Relaxed structures: Pbam Y4C5(010) on P42/nmc Nb4O5(100)

4 cells of Y4C5(010) on 3 of Nb4O5(100), with [100] along [010]; the film is strained by +1.2% and −1.7% in the plane and +0.1% along its normal. The learned potential PET-MAD placed the film on the substrate, for up to three pairs of terminations. DFT then relaxed up to 6 Å on each side of the interface, with the rest of the substrate held and the rest of the film rigid, and the same atoms of each slab alone.

The interface (40 C, 48 Nb, 60 O and 32 Y atoms), relaxed in r2SCAN+rVV10:
180
Lattice="0 6.6448 0 -14.4004 0 0 0 0 38.4" pbc="T T F"
O -9.677 1.556 7.327
O -4.877 1.556 7.327
O -0.077 1.556 7.327
O -9.674 5.09 7.321
O -4.874 5.09 7.321
O -0.074 5.09 7.321
Nb -10.566 3.324 7.652
Nb -5.765 3.324 7.652
Nb -0.965 3.324 7.652
O -11.999 1.931 7.795
O -7.199 1.931 7.795
O -2.398 1.931 7.795
O -11.997 4.71 7.799
O -7.197 4.71 7.799
O -2.397 4.71 7.799
Nb -10.979 0 7.925
Nb -6.179 0 7.925
Nb -1.379 0 7.925
Nb -13.369 1.339 9.144
Nb -8.569 1.339 9.144
Nb -3.768 1.339 9.144
Nb -13.37 5.304 9.143
Nb -8.569 5.304 9.143
Nb -3.769 5.304 9.143
O -14.366 3.32 9.27
O -9.566 3.32 9.27
O -4.766 3.32 9.27
Nb -10.986 0.003 10.538
Nb -6.186 0.003 10.538
Nb -1.386 0.003 10.538
O -11.994 1.884 10.62
O -7.194 1.884 10.62
O -2.393 1.884 10.62
O -11.994 4.763 10.622
O -7.194 4.763 10.622
O -2.393 4.763 10.622
O -14.389 1.435 11.08
O -9.589 1.435 11.08
O -4.788 1.435 11.08
O -14.389 5.211 11.079
O -9.589 5.211 11.079
O -4.789 5.211 11.079
Nb -10.608 3.323 11.217
Nb -5.808 3.323 11.217
Nb -1.008 3.323 11.217
O -12 0 12.515
O -7.2 0 12.515
O -2.4 0 12.515
Nb -12.985 1.964 12.515
Nb -8.185 1.964 12.515
Nb -3.385 1.964 12.515
Nb -12.985 4.681 12.515
Nb -8.185 4.681 12.515
Nb -3.385 4.681 12.515
O -9.6 1.418 13.933
O -4.8 1.418 13.933
O 0 1.418 13.933
Nb -10.585 3.322 13.873
Nb -5.785 3.322 13.873
Nb -0.985 3.322 13.873
O -9.6 5.227 13.933
O -4.8 5.227 13.933
O 0 5.227 13.933
O -11.996 1.891 14.427
O -7.216 1.879 14.38
O -2.382 1.883 14.377
O -12.002 4.744 14.441
O -7.225 4.74 14.443
O -2.395 4.731 14.409
Nb -6.221 6.629 14.43
Nb -11.009 6.629 14.497
Nb -1.398 6.628 14.46
Nb -8.649 1.4 15.833
Nb -3.791 1.383 15.771
O -4.784 3.375 15.823
Nb -3.765 5.335 15.832
Nb -13.383 1.343 15.862
O -0.085 3.345 15.934
Nb -13.358 5.311 15.9
Nb -8.634 5.281 15.904
O -9.629 3.363 16.021
O -7.074 2.012 16.924
O -2.301 1.97 17.028
Nb -6.175 0.075 17.074
Nb -11 0.015 17.23
Nb -1.431 0.016 17.202
O -7.151 4.838 17.219
O -11.928 1.908 17.282
O -2.39 4.749 17.298
O -11.969 4.802 17.376
O -4.781 1.517 17.653
Nb -5.711 3.446 17.69
Nb -0.945 3.395 17.746
O -4.769 5.352 17.677
O 0 1.447 17.754
O -0.041 5.281 17.849
O -9.554 1.427 17.884
Nb -10.549 3.376 18.099
O -9.574 5.329 18.102
Nb -3.275 2.01 18.907
Nb -7.829 2.132 18.854
O -2.583 0.002 19.07
O -7.037 0.106 19.061
Nb -13.033 2.015 19.184
Nb -7.866 4.784 19.338
Nb -13.202 4.726 19.361
Nb -3.767 4.709 19.362
O -11.972 6.6 19.473
C -11.105 2.934 20.042
Y -9.891 0.477 20.305
C -0.08 1.921 20.698
C -3.933 1.928 20.804
C -7.805 2.088 20.846
Y -5.982 0.158 21.067
C -0.029 5.031 21.093
Y -2.132 0.028 21.214
C -11.427 2.219 21.189
C -7.797 5.141 21.423
C -4.039 5.06 21.397
Y -12.953 0.172 21.557
C -0.492 1.721 21.953
C -4.111 1.647 22.087
C -7.792 1.723 22.108
Y -5.87 3.41 22.086
Y -2.255 3.396 22.206
Y -9.529 3.567 22.151
C -10.666 5.975 22.234
Y -13.102 3.438 22.383
C -0.459 5.17 22.416
C -7.607 5.24 22.747
C -4.112 5.258 22.733
C -11.379 5.282 23.04
Y -11.2 1.085 24.228
Y -7.715 1.051 24.241
Y -0.535 1.085 24.236
Y -4.119 1.048 24.256
C -13.091 2.612 24.681
C -9.52 2.702 24.674
C -5.898 2.652 24.715
C -2.283 2.708 24.691
Y -7.663 4.276 25.11
Y -4.111 4.283 25.116
Y -0.521 4.312 25.123
Y -11.307 4.261 25.238
C -11.296 0.069 26.56
C -7.696 0.069 26.56
C -4.096 0.069 26.56
C -0.496 0.069 26.56
Y -13.093 2.006 27.049
Y -9.493 2.006 27.049
Y -5.893 2.006 27.049
Y -2.293 2.006 27.049
C -11.295 3.645 27.502
C -7.695 3.645 27.502
C -4.095 3.645 27.502
C -0.495 3.645 27.502
C -11.293 0.369 27.861
C -7.693 0.369 27.861
C -4.093 0.369 27.861
C -0.492 0.369 27.861
Y -13.092 5.327 28.199
Y -9.492 5.327 28.199
Y -5.892 5.327 28.199
Y -2.292 5.327 28.199
C -11.294 3.458 28.828
C -7.694 3.458 28.828
C -4.094 3.458 28.828
C -0.494 3.458 28.828
Y -11.294 0.97 30.153
Y -7.694 0.97 30.153
Y -4.094 0.97 30.153
Y -0.494 0.97 30.153
C -13.096 5.952 30.527
C -9.496 5.952 30.527
C -5.896 5.952 30.527
C -2.296 5.952 30.527
Y -11.298 4.445 31.027
Y -7.698 4.445 31.027
Y -4.098 4.445 31.027
Y -0.497 4.445 31.027

The strained slab of Pbam Y4C5(010) alone (40 C and 32 Y atoms), relaxed in r2SCAN+rVV10:
72
Lattice="0 6.6448 0 -14.4004 0 0 0 0 24" pbc="T T F"
C -11.123 1.91 6.785
C -7.522 1.91 6.785
C -3.922 1.91 6.785
C -0.322 1.91 6.785
Y -12.922 0.306 7.151
Y -9.322 0.306 7.151
Y -5.721 0.306 7.151
Y -2.121 0.306 7.151
C -11.121 5.358 7.769
C -7.521 5.358 7.769
C -3.921 5.358 7.769
C -0.321 5.358 7.769
C -11.121 1.969 8.084
C -7.521 1.969 8.084
C -3.92 1.969 8.084
C -0.32 1.969 8.084
Y -12.921 3.615 8.426
Y -9.321 3.615 8.426
Y -5.721 3.615 8.426
Y -2.12 3.615 8.426
C -11.121 5.775 9.017
C -7.521 5.776 9.017
C -3.921 5.776 9.017
C -0.321 5.775 9.017
Y -11.121 1.375 10.4
Y -7.521 1.375 10.4
Y -3.921 1.375 10.4
Y -0.321 1.375 10.4
C -12.921 3.039 10.807
C -9.32 3.039 10.807
C -5.72 3.039 10.807
C -2.12 3.039 10.807
Y -11.121 4.619 11.354
Y -7.521 4.62 11.354
Y -3.921 4.62 11.354
Y -0.321 4.619 11.354
C -11.123 0.407 12.731
C -7.523 0.407 12.731
C -3.922 0.407 12.731
C -0.322 0.407 12.731
Y -12.92 2.345 13.22
Y -9.32 2.345 13.22
Y -5.72 2.345 13.22
Y -2.119 2.345 13.22
C -11.122 3.983 13.673
C -7.522 3.983 13.673
C -3.922 3.983 13.673
C -0.322 3.983 13.673
C -11.12 0.708 14.033
C -7.519 0.708 14.033
C -3.919 0.708 14.033
C -0.319 0.708 14.033
Y -12.919 5.665 14.371
Y -9.319 5.665 14.371
Y -5.718 5.665 14.371
Y -2.118 5.665 14.371
C -11.121 3.796 15
C -7.521 3.796 15
C -3.921 3.796 15
C -0.321 3.796 15
Y -11.121 1.308 16.324
Y -7.521 1.308 16.324
Y -3.92 1.308 16.324
Y -0.32 1.308 16.324
C -12.923 6.29 16.699
C -9.323 6.29 16.699
C -5.723 6.29 16.699
C -2.123 6.29 16.699
Y -11.124 4.784 17.198
Y -7.524 4.784 17.198
Y -3.924 4.784 17.198
Y -0.324 4.784 17.198

The interface (40 C, 48 Nb, 60 O and 32 Y atoms), relaxed in r2SCAN+rVV10:
180
Lattice="0 6.6448 0 -14.4004 0 0 0 0 38.4" pbc="T T F"
O -12.224 1.612 6.823
O -7.424 1.612 6.823
O -2.624 1.612 6.823
O -12.209 5.024 6.837
O -7.409 5.024 6.837
O -2.609 5.024 6.837
Nb -11.269 0.002 7.118
Nb -6.469 0.002 7.118
Nb -1.669 0.002 7.118
Nb -13.362 1.439 8.417
Nb -8.562 1.439 8.417
Nb -3.762 1.439 8.417
O -14.186 3.322 8.417
O -9.385 3.322 8.417
O -4.585 3.322 8.417
Nb -13.361 5.188 8.419
Nb -8.561 5.188 8.419
Nb -3.761 5.188 8.419
Nb -11.001 0.005 9.777
Nb -6.201 0.005 9.777
Nb -1.401 0.005 9.777
O -12.007 1.901 9.836
O -7.207 1.901 9.836
O -2.407 1.901 9.836
O -12.003 4.748 9.837
O -7.203 4.748 9.837
O -2.403 4.748 9.837
O -9.615 1.419 10.363
O -4.815 1.419 10.363
O -0.015 1.419 10.363
Nb -10.539 3.323 10.376
Nb -5.739 3.323 10.376
Nb -0.939 3.323 10.376
O -9.616 5.228 10.362
O -4.816 5.228 10.362
O -0.016 5.228 10.362
Nb -12.981 1.958 11.748
Nb -8.181 1.958 11.748
Nb -3.381 1.958 11.748
Nb -12.982 4.686 11.748
Nb -8.182 4.686 11.748
Nb -3.381 4.686 11.748
O -12.005 6.644 11.745
O -7.205 6.644 11.745
O -2.405 6.644 11.745
Nb -10.585 3.322 13.098
Nb -5.785 3.322 13.098
Nb -0.985 3.322 13.098
O -9.6 1.418 13.158
O -4.8 1.418 13.158
O 0 1.418 13.158
O -9.6 5.227 13.158
O -4.8 5.227 13.158
O 0 5.227 13.158
O -12 1.905 13.645
O -7.2 1.905 13.645
O -2.4 1.905 13.645
O -12 4.74 13.645
O -7.2 4.74 13.645
O -2.4 4.74 13.645
Nb -11.016 0 13.704
Nb -6.216 0 13.704
Nb -1.415 0 13.704
Nb -8.633 1.346 15.039
Nb -13.43 1.356 15.05
Nb -3.828 1.351 15.042
O -9.63 3.33 15.087
O -4.834 3.341 15.084
O -0.042 3.331 15.082
Nb -13.416 5.286 15.064
Nb -8.624 5.298 15.073
Nb -3.817 5.321 15.065
Nb -6.239 0.035 16.4
Nb -1.403 0.006 16.362
O -7.205 1.936 16.44
Nb -11.032 6.638 16.401
O -2.41 1.837 16.495
O -11.988 1.889 16.456
O -12.006 4.769 16.5
O -7.221 4.823 16.539
O -2.416 4.833 16.534
O -9.609 1.417 16.898
O 0.001 1.439 16.907
O -4.833 1.478 16.902
Nb -10.602 3.339 16.995
Nb -1.051 3.333 17.027
Nb -5.807 3.397 16.97
O -9.61 5.239 16.994
O -0.004 5.223 16.959
O -4.794 5.272 16.971
Nb -12.954 1.929 18.341
Nb -3.485 1.888 18.346
Nb -8.198 1.954 18.3
Nb -13.107 4.632 18.409
Nb -3.507 4.659 18.449
Nb -8.226 4.754 18.483
O -7.334 0.007 18.619
O -12.139 6.554 18.636
O -2.755 6.62 19.035
O -0.003 1.353 19.513
O -9.5 1.165 19.618
O -4.92 1.397 19.645
Nb -0.888 3.166 19.686
O -9.714 5.06 19.724
Nb -10.381 3.091 19.802
Nb -5.721 3.295 19.773
O -14.26 4.916 20.047
O -4.45 4.84 20.222
C -7.973 3.116 20.342
Y -11.043 6.617 20.542
Y -7.457 0.667 20.963
C -11.991 2.337 20.989
Y -3.773 0.152 21.066
Y -0.206 0.178 21.244
C -1.908 2.292 21.278
C -8.82 2.94 21.437
C -5.712 2.549 21.677
C -12.701 1.914 22.053
C -2.058 5.516 22.381
C -12.507 5.629 22.358
C -2.04 1.703 22.475
C -5.818 5.93 22.483
C -8.982 6.154 22.604
C -5.585 1.79 22.699
Y -10.83 3.513 22.841
Y -3.694 3.501 22.776
Y -0.13 3.374 22.857
Y -7.329 3.834 22.949
C -12.779 5.22 23.54
C -1.848 5.151 23.595
C -9.214 5.444 23.647
C -5.408 5.377 23.571
Y -12.676 0.994 24.557
Y -1.933 0.934 24.679
Y -9.052 1.02 24.81
Y -5.511 0.997 24.818
C -10.88 2.55 25.121
C -0.075 2.509 25.174
C -7.327 2.673 25.219
C -3.703 2.564 25.282
Y -12.729 4.149 25.777
Y -1.884 4.117 25.782
Y -9.135 4.203 25.826
Y -5.442 4.191 25.801
C -12.697 6.575 27.13
C -9.097 6.575 27.13
C -5.497 6.575 27.13
C -1.897 6.575 27.13
Y -10.894 1.868 27.619
Y -7.294 1.868 27.619
Y -3.694 1.868 27.619
Y -0.093 1.868 27.619
C -12.696 3.507 28.072
C -9.096 3.507 28.072
C -5.496 3.507 28.072
C -1.896 3.507 28.072
C -12.694 0.231 28.431
C -9.094 0.231 28.431
C -5.494 0.231 28.431
C -1.893 0.231 28.431
Y -10.893 5.189 28.769
Y -7.293 5.189 28.769
Y -3.693 5.189 28.769
Y -0.092 5.189 28.769
C -12.695 3.319 29.398
C -9.095 3.319 29.398
C -5.495 3.319 29.398
C -1.895 3.319 29.398
Y -12.695 0.831 30.723
Y -9.095 0.831 30.723
Y -5.495 0.831 30.723
Y -1.895 0.831 30.723
C -10.897 5.814 31.097
C -7.297 5.814 31.097
C -3.697 5.814 31.097
C -0.097 5.814 31.097
Y -12.699 4.307 31.597
Y -9.098 4.307 31.597
Y -5.498 4.307 31.597
Y -1.898 4.307 31.597

The interface (40 C, 48 Nb, 60 O and 32 Y atoms), relaxed in r2SCAN+rVV10:
180
Lattice="0 6.6448 0 -14.4004 0 0 0 0 38.4" pbc="T T F"
O -12.224 1.612 6.794
O -7.424 1.612 6.794
O -2.624 1.612 6.794
O -12.209 5.024 6.808
O -7.409 5.024 6.808
O -2.609 5.024 6.808
Nb -11.269 0.002 7.089
Nb -6.469 0.002 7.089
Nb -1.669 0.002 7.089
Nb -13.362 1.439 8.388
Nb -8.562 1.439 8.388
Nb -3.762 1.439 8.388
O -14.186 3.322 8.388
O -9.385 3.322 8.388
O -4.585 3.322 8.388
Nb -13.361 5.188 8.39
Nb -8.561 5.188 8.39
Nb -3.761 5.188 8.39
Nb -11.001 0.005 9.748
Nb -6.201 0.005 9.748
Nb -1.401 0.005 9.748
O -12.007 1.901 9.807
O -7.207 1.901 9.807
O -2.407 1.901 9.807
O -12.003 4.748 9.808
O -7.203 4.748 9.808
O -2.403 4.748 9.808
O -9.615 1.419 10.334
O -4.815 1.419 10.334
O -0.015 1.419 10.334
Nb -10.539 3.323 10.347
Nb -5.739 3.323 10.347
Nb -0.939 3.323 10.347
O -9.616 5.228 10.333
O -4.816 5.228 10.333
O -0.016 5.228 10.333
Nb -12.981 1.958 11.719
Nb -8.181 1.958 11.719
Nb -3.381 1.958 11.719
Nb -12.982 4.686 11.719
Nb -8.182 4.686 11.719
Nb -3.381 4.686 11.719
O -12.005 6.644 11.716
O -7.205 6.644 11.716
O -2.405 6.644 11.716
O -9.6 1.418 13.129
O -4.8 1.418 13.129
O 0 1.418 13.129
Nb -10.585 3.322 13.069
Nb -5.785 3.322 13.069
Nb -0.985 3.322 13.069
O -9.6 5.227 13.129
O -4.8 5.227 13.129
O 0 5.227 13.129
O -12 1.905 13.616
O -7.2 1.905 13.616
O -2.4 1.905 13.616
O -12 4.74 13.616
O -7.2 4.74 13.616
O -2.4 4.74 13.616
Nb -11.016 0 13.675
Nb -6.216 0 13.675
Nb -1.415 0 13.675
Nb -8.641 1.347 15.022
O -4.821 3.284 15.025
Nb -13.393 5.286 15.032
Nb -8.646 5.265 14.989
Nb -3.807 5.302 14.989
Nb -13.376 1.348 15.078
Nb -3.786 1.328 15.054
O -9.699 3.302 15.109
O -0.017 3.295 15.056
O -7.143 4.644 16.233
Nb -1.407 6.628 16.343
Nb -11.016 0.006 16.392
O -7.18 1.91 16.364
O -2.398 4.777 16.43
Nb -6.198 6.635 16.351
O -11.997 1.845 16.637
O -2.423 1.8 16.555
O -11.972 4.77 16.552
O -4.822 5.148 16.809
O -0.013 5.16 16.835
Nb -5.743 3.263 16.918
Nb -1.044 3.259 16.949
O -9.611 5.144 16.864
O -9.559 1.444 16.961
O -4.775 1.392 16.968
O -0.008 1.387 16.973
Nb -10.571 3.287 17.177
Nb -7.973 5.097 18.06
Nb -7.995 1.819 18.278
Nb -13.09 4.79 18.348
Nb -3.501 4.839 18.26
Nb -13.245 2.091 18.493
O -6.978 0.111 18.61
Nb -3.551 2.029 18.57
O -2.821 0.033 18.889
O -12.26 0.057 18.898
O -0.329 5.401 19.248
O -4.985 5.389 19.414
O -9.229 5.902 19.517
Nb -1.136 3.622 19.671
Nb -5.864 3.591 19.766
Nb -9.202 3.775 19.868
O -14.298 1.957 20.246
O -4.597 1.828 20.301
O -7.588 2.224 20.251
Y -11.058 6.35 20.71
Y -7.483 6.29 21.01
Y -3.845 6.32 21.028
Y -0.233 6.457 21.066
C -1.925 4.636 21.562
C -5.73 4.453 21.731
C -12.81 4.971 21.719
C -9.258 4.603 21.851
Y -3.753 3.024 22.131
Y -11.149 3.233 22.19
Y -0.086 3.15 22.303
Y -7.548 2.976 22.396
C -7.421 0.552 23.389
C -3.852 0.649 23.441
C -11.069 1.09 23.537
C -0.224 0.97 23.566
Y -2.042 5.494 23.93
Y -5.636 5.427 23.98
Y -9.256 5.513 24.021
Y -12.83 5.588 23.966
C -3.804 3.785 24.451
C -11.08 3.924 24.477
C -0.225 3.935 24.513
C -11.049 0.534 24.744
C -7.44 0.569 24.729
C -7.449 3.772 24.656
C -3.823 0.516 24.773
C -0.252 0.512 24.811
Y -5.604 2.116 25.268
Y -12.857 2.218 25.301
Y -9.283 2.173 25.31
Y -2.033 2.162 25.277
C -3.822 4.249 25.697
C -11.05 4.062 25.793
C -0.263 4.105 25.823
C -7.447 4.407 25.814
Y -11.044 6.516 27.124
Y -7.444 6.516 27.124
Y -3.844 6.516 27.124
Y -0.243 6.516 27.124
C -12.847 1.479 27.65
C -9.247 1.479 27.65
C -5.647 1.479 27.65
C -2.047 1.479 27.65
Y -11.046 3.131 28.082
Y -7.446 3.131 28.082
Y -3.846 3.131 28.082
Y -0.246 3.131 28.082
C -11.048 5.459 29.518
C -7.448 5.459 29.518
C -3.848 5.459 29.518
C -0.248 5.459 29.518
Y -12.848 0.865 30.066
Y -9.248 0.865 30.066
Y -5.648 0.865 30.066
Y -2.047 0.865 30.066
C -11.05 2.566 30.388
C -7.45 2.566 30.388
C -3.85 2.566 30.388
C -0.25 2.566 30.388
C -11.047 5.811 30.794
C -7.447 5.811 30.794
C -3.847 5.811 30.794
C -0.247 5.811 30.794
Y -12.85 4.186 31.24
Y -9.25 4.186 31.24
Y -5.65 4.186 31.24
Y -2.05 4.186 31.24
C -11.049 2.548 31.685
C -7.448 2.548 31.685
C -3.848 2.548 31.685
C -0.248 2.548 31.685

The strained slab of Pbam Y4C5(010) alone (40 C and 32 Y atoms), relaxed in r2SCAN+rVV10:
72
Lattice="0 6.6448 0 -14.4004 0 0 0 0 24" pbc="T T F"
Y -11.369 6.261 6.787
Y -7.769 6.26 6.787
Y -4.169 6.261 6.787
Y -0.569 6.261 6.787
C -13.17 4.774 7.253
C -9.569 4.774 7.253
C -5.969 4.774 7.253
C -2.369 4.774 7.253
Y -11.371 3.13 7.634
Y -7.771 3.13 7.634
Y -4.171 3.13 7.634
Y -0.571 3.13 7.634
C -11.37 0.571 9.015
C -7.77 0.571 9.015
C -4.17 0.571 9.015
C -0.57 0.571 9.015
Y -13.17 5.366 9.599
Y -9.57 5.366 9.599
Y -5.97 5.366 9.599
Y -2.369 5.366 9.599
C -11.37 3.676 9.944
C -7.77 3.676 9.944
C -4.17 3.676 9.944
C -0.57 3.676 9.944
C -11.37 0.41 10.343
C -7.769 0.41 10.343
C -4.169 0.41 10.343
C -0.569 0.41 10.343
Y -13.17 2.023 10.756
Y -9.57 2.023 10.756
Y -5.97 2.023 10.756
Y -2.37 2.023 10.756
C -11.37 4.032 11.225
C -7.77 4.032 11.225
C -4.17 4.032 11.225
C -0.57 4.032 11.225
Y -11.368 6.395 12.634
Y -7.768 6.395 12.634
Y -4.168 6.395 12.634
Y -0.568 6.395 12.634
C -13.171 1.359 13.159
C -9.571 1.359 13.159
C -5.971 1.359 13.159
C -2.371 1.359 13.159
Y -11.371 3.01 13.592
Y -7.771 3.01 13.592
Y -4.171 3.01 13.592
Y -0.571 3.01 13.592
C -11.372 5.339 15.027
C -7.772 5.339 15.027
C -4.172 5.339 15.027
C -0.572 5.339 15.027
Y -13.172 0.744 15.575
Y -9.572 0.744 15.575
Y -5.972 0.744 15.575
Y -2.372 0.744 15.575
C -11.375 2.446 15.898
C -7.775 2.446 15.898
C -4.175 2.446 15.898
C -0.574 2.446 15.898
C -11.372 5.691 16.304
C -7.772 5.691 16.304
C -4.172 5.691 16.304
C -0.572 5.691 16.304
Y -13.174 4.065 16.749
Y -9.574 4.065 16.749
Y -5.974 4.065 16.749
Y -2.374 4.065 16.749
C -11.373 2.428 17.194
C -7.773 2.428 17.194
C -4.173 2.428 17.194
C -0.573 2.428 17.194
